Relaxed structures from a DFT study of MeNH2 adsorbed on bare Rh(111)

They can include metastable forms and reference structures, such as a clean host or a free molecule. Learned potentials proposed many of the starting structures, and made any amorphous part.

A slab (CH5NRh64), relaxed in r2SCAN+rVV10 with the first 32 atoms held:
71
Lattice="10.7142 0 0 -5.3571 9.2788 0 0 0 23" pbc="T T F"
Rh 0 1.546 5
Rh 2.679 1.546 5
Rh 5.357 1.546 5
Rh 8.036 1.546 5
Rh -1.339 3.866 5
Rh 1.339 3.866 5
Rh 4.018 3.866 5
Rh 6.696 3.866 5
Rh -2.679 6.186 5
Rh 0 6.186 5
Rh 2.679 6.186 5
Rh 5.357 6.186 5
Rh -4.018 8.506 5
Rh -1.339 8.506 5
Rh 1.339 8.506 5
Rh 4.018 8.506 5
Rh 1.339 0.773 7.187
Rh 4.018 0.773 7.187
Rh 6.696 0.773 7.187
Rh 9.375 0.773 7.187
Rh 0 3.093 7.187
Rh 2.679 3.093 7.187
Rh 5.357 3.093 7.187
Rh 8.036 3.093 7.187
Rh -1.339 5.413 7.187
Rh 1.339 5.413 7.187
Rh 4.018 5.413 7.187
Rh 6.696 5.413 7.187
Rh -2.679 7.732 7.187
Rh 0 7.732 7.187
Rh 2.679 7.732 7.187
Rh 5.357 7.732 7.187
Rh -0.003 0.005 9.335
Rh 2.672 0.005 9.334
Rh 5.352 0.003 9.337
Rh 8.031 0.003 9.337
Rh -1.34 2.324 9.334
Rh 4.009 2.325 9.334
Rh 6.692 2.322 9.337
Rh -2.679 4.642 9.335
Rh 5.349 4.643 9.334
Rh -1.341 6.958 9.336
Rh 1.335 6.957 9.335
Rh 4.012 6.958 9.335
Rh 6.691 6.962 9.337
Rh 1.335 2.332 9.357
Rh 0.005 4.636 9.357
Rh 2.666 4.637 9.357
Rh -0.017 1.538 11.485
Rh 2.681 1.536 11.485
Rh 8.027 1.548 11.491
Rh 5.35 1.55 11.493
Rh -1.367 3.867 11.485
Rh 4.028 3.869 11.486
Rh 6.687 3.871 11.491
Rh -2.69 6.192 11.491
Rh -0.014 6.209 11.485
Rh 2.676 6.204 11.485
Rh 5.351 6.191 11.492
Rh -4.025 8.508 11.492
Rh -1.349 8.511 11.491
Rh 1.333 8.512 11.491
Rh 4.011 8.509 11.494
Rh 1.328 3.872 11.61
N 1.378 3.838 13.736
H 1.468 2.853 13.976
H 2.26 4.283 13.981
H -0.666 3.957 14.206
H 0.192 5.504 14.215
C 0.266 4.451 14.488
H 0.422 4.358 15.566

A slab (CH5NRh64), relaxed in rev-vdW-DF2 with the first 32 atoms held:
71
Lattice="10.7806 0 0 -5.3903 9.3363 0 0 0 23.1426" pbc="T T F"
Rh 0 1.556 5.031
Rh 2.696 1.556 5.031
Rh 5.39 1.556 5.031
Rh 8.086 1.556 5.031
Rh -1.347 3.89 5.031
Rh 1.347 3.89 5.031
Rh 4.043 3.89 5.031
Rh 6.737 3.89 5.031
Rh -2.696 6.224 5.031
Rh 0 6.224 5.031
Rh 2.696 6.224 5.031
Rh 5.39 6.224 5.031
Rh -4.043 8.559 5.031
Rh -1.347 8.559 5.031
Rh 1.347 8.559 5.031
Rh 4.043 8.559 5.031
Rh 1.347 0.778 7.232
Rh 4.043 0.778 7.232
Rh 6.737 0.778 7.232
Rh 9.433 0.778 7.232
Rh 0 3.112 7.232
Rh 2.696 3.112 7.232
Rh 5.39 3.112 7.232
Rh 8.086 3.112 7.232
Rh -1.347 5.447 7.232
Rh 1.347 5.447 7.232
Rh 4.043 5.447 7.232
Rh 6.738 5.447 7.232
Rh -2.696 7.78 7.232
Rh 0 7.78 7.232
Rh 2.696 7.78 7.232
Rh 5.39 7.78 7.232
Rh 2.691 0 9.394
Rh 5.385 -0.001 9.394
Rh 8.079 0.001 9.394
Rh 10.775 0.003 9.397
Rh -1.351 2.34 9.395
Rh 1.34 2.34 9.396
Rh 4.037 2.338 9.397
Rh 6.732 2.338 9.397
Rh -2.698 4.673 9.394
Rh -0.005 4.685 9.418
Rh 2.686 4.674 9.395
Rh 5.384 4.672 9.397
Rh -4.045 7.006 9.396
Rh -1.346 7.001 9.417
Rh 1.333 7.001 9.418
Rh 4.034 7.006 9.396
Rh -0.009 1.56 11.563
Rh 2.686 1.56 11.562
Rh 5.383 1.561 11.564
Rh 8.078 1.56 11.564
Rh -1.366 3.884 11.553
Rh 1.351 3.88 11.556
Rh 4.037 3.894 11.564
Rh 6.728 3.893 11.563
Rh -2.723 6.227 11.56
Rh 2.706 6.227 11.56
Rh 5.382 6.231 11.563
Rh -4.054 8.565 11.565
Rh -1.364 8.581 11.557
Rh 1.345 8.577 11.555
Rh 4.035 8.565 11.565
Rh -0.007 6.222 11.678
N -0.02 6.331 13.817
H -0.858 6.88 14.043
H 0.79 6.92 14.044
H 0.915 4.513 14.346
H -0.866 4.471 14.351
C 0.011 5.08 14.609
H 0.009 5.297 15.69

A slab (CH5NRh64), relaxed in vdW-DF2 with the first 32 atoms held:
71
Lattice="11.1738 0 0 -5.5869 9.6768 0 0 0 23.9867" pbc="T T F"
Rh 0 1.612 5.214
Rh 2.794 1.612 5.214
Rh 5.587 1.612 5.214
Rh 8.381 1.612 5.214
Rh -1.396 4.032 5.214
Rh 1.396 4.032 5.214
Rh 4.19 4.032 5.214
Rh 6.983 4.032 5.214
Rh -2.794 6.451 5.214
Rh 0 6.451 5.214
Rh 2.794 6.451 5.214
Rh 5.587 6.451 5.214
Rh -4.19 8.871 5.214
Rh -1.396 8.871 5.214
Rh 1.396 8.871 5.214
Rh 4.19 8.871 5.214
Rh 1.396 0.806 7.495
Rh 4.19 0.806 7.495
Rh 6.983 0.806 7.495
Rh 9.777 0.806 7.495
Rh 0 3.226 7.495
Rh 2.794 3.226 7.495
Rh 5.587 3.226 7.495
Rh 8.381 3.226 7.495
Rh -1.396 5.645 7.495
Rh 1.396 5.645 7.495
Rh 4.19 5.645 7.495
Rh 6.983 5.645 7.495
Rh -2.794 8.064 7.495
Rh 0 8.064 7.495
Rh 2.794 8.064 7.495
Rh 5.587 8.064 7.495
Rh 8.374 0 9.731
Rh 11.168 0.003 9.735
Rh -1.4 2.426 9.733
Rh 1.388 2.426 9.733
Rh 4.185 2.422 9.735
Rh 6.978 2.423 9.735
Rh -2.794 4.844 9.732
Rh 2.784 4.845 9.732
Rh 5.582 4.842 9.735
Rh -4.191 7.261 9.733
Rh 4.18 7.262 9.734
Rh -2.797 9.676 9.731
Rh -0.005 9.675 9.732
Rh -0.005 4.859 9.763
Rh -1.392 7.255 9.761
Rh 1.379 7.254 9.762
Rh -0.008 1.615 11.983
Rh 2.786 1.616 11.982
Rh 5.58 1.618 11.984
Rh 8.373 1.617 11.986
Rh -1.417 4.022 11.972
Rh 1.404 4.018 11.973
Rh 4.186 4.035 11.984
Rh 6.973 4.035 11.983
Rh -2.826 6.454 11.979
Rh 2.808 6.454 11.979
Rh 5.579 6.457 11.984
Rh -4.201 8.877 11.984
Rh -1.415 8.896 11.976
Rh 1.396 8.892 11.973
Rh 4.183 8.877 11.984
Rh -0.007 6.448 12.133
N -0.032 6.569 14.358
H -0.907 7.04 14.584
H 0.718 7.221 14.589
H -0.716 4.648 14.935
H 1.045 4.834 14.927
C 0.104 5.32 15.181
H 0.085 5.554 16.248

A slab (CH5NRh64), relaxed in RPBE with the first 32 atoms held:
71
Lattice="10.8985 0 0 -5.4492 9.4384 0 0 0 23.3956" pbc="T T F"
Rh 0 1.573 5.086
Rh 2.725 1.573 5.086
Rh 5.449 1.573 5.086
Rh 8.174 1.573 5.086
Rh -1.362 3.933 5.086
Rh 1.362 3.933 5.086
Rh 4.087 3.933 5.086
Rh 6.811 3.933 5.086
Rh -2.725 6.292 5.086
Rh 0 6.292 5.086
Rh 2.725 6.292 5.086
Rh 5.449 6.292 5.086
Rh -4.087 8.652 5.086
Rh -1.362 8.652 5.086
Rh 1.362 8.652 5.086
Rh 4.087 8.652 5.086
Rh 1.362 0.786 7.311
Rh 4.087 0.786 7.311
Rh 6.811 0.786 7.311
Rh 9.536 0.786 7.311
Rh 0 3.146 7.311
Rh 2.725 3.146 7.311
Rh 5.449 3.146 7.311
Rh 8.174 3.146 7.311
Rh -1.362 5.506 7.311
Rh 1.362 5.506 7.311
Rh 4.087 5.506 7.311
Rh 6.811 5.506 7.311
Rh -2.725 7.865 7.311
Rh 0 7.865 7.311
Rh 2.725 7.865 7.311
Rh 5.449 7.865 7.311
Rh 2.72 0.001 9.493
Rh 5.444 0 9.493
Rh 8.166 0 9.495
Rh 10.892 0.004 9.495
Rh -1.367 2.365 9.493
Rh 1.354 2.367 9.495
Rh 4.081 2.363 9.495
Rh 6.805 2.363 9.496
Rh -2.727 4.724 9.493
Rh -0.006 4.737 9.523
Rh 2.715 4.724 9.493
Rh 5.443 4.723 9.495
Rh -4.089 7.083 9.493
Rh -1.36 7.078 9.519
Rh 1.343 7.075 9.523
Rh 4.076 7.082 9.495
Rh -0.01 1.576 11.685
Rh 2.715 1.578 11.684
Rh 5.441 1.581 11.685
Rh 8.166 1.578 11.687
Rh -1.381 3.925 11.675
Rh 1.364 3.921 11.679
Rh 4.082 3.936 11.684
Rh 6.802 3.936 11.686
Rh -2.753 6.295 11.678
Rh 2.737 6.296 11.676
Rh 5.442 6.299 11.683
Rh -4.098 8.659 11.685
Rh -1.379 8.678 11.677
Rh 1.358 8.671 11.677
Rh 4.08 8.658 11.685
Rh 0.001 6.295 11.844
N -0.164 6.324 14.036
H -0.86 5.602 14.236
H -0.615 7.221 14.234
H 1.484 5.174 14.71
H 1.754 6.933 14.701
C 1.023 6.146 14.919
H 0.735 6.196 15.981
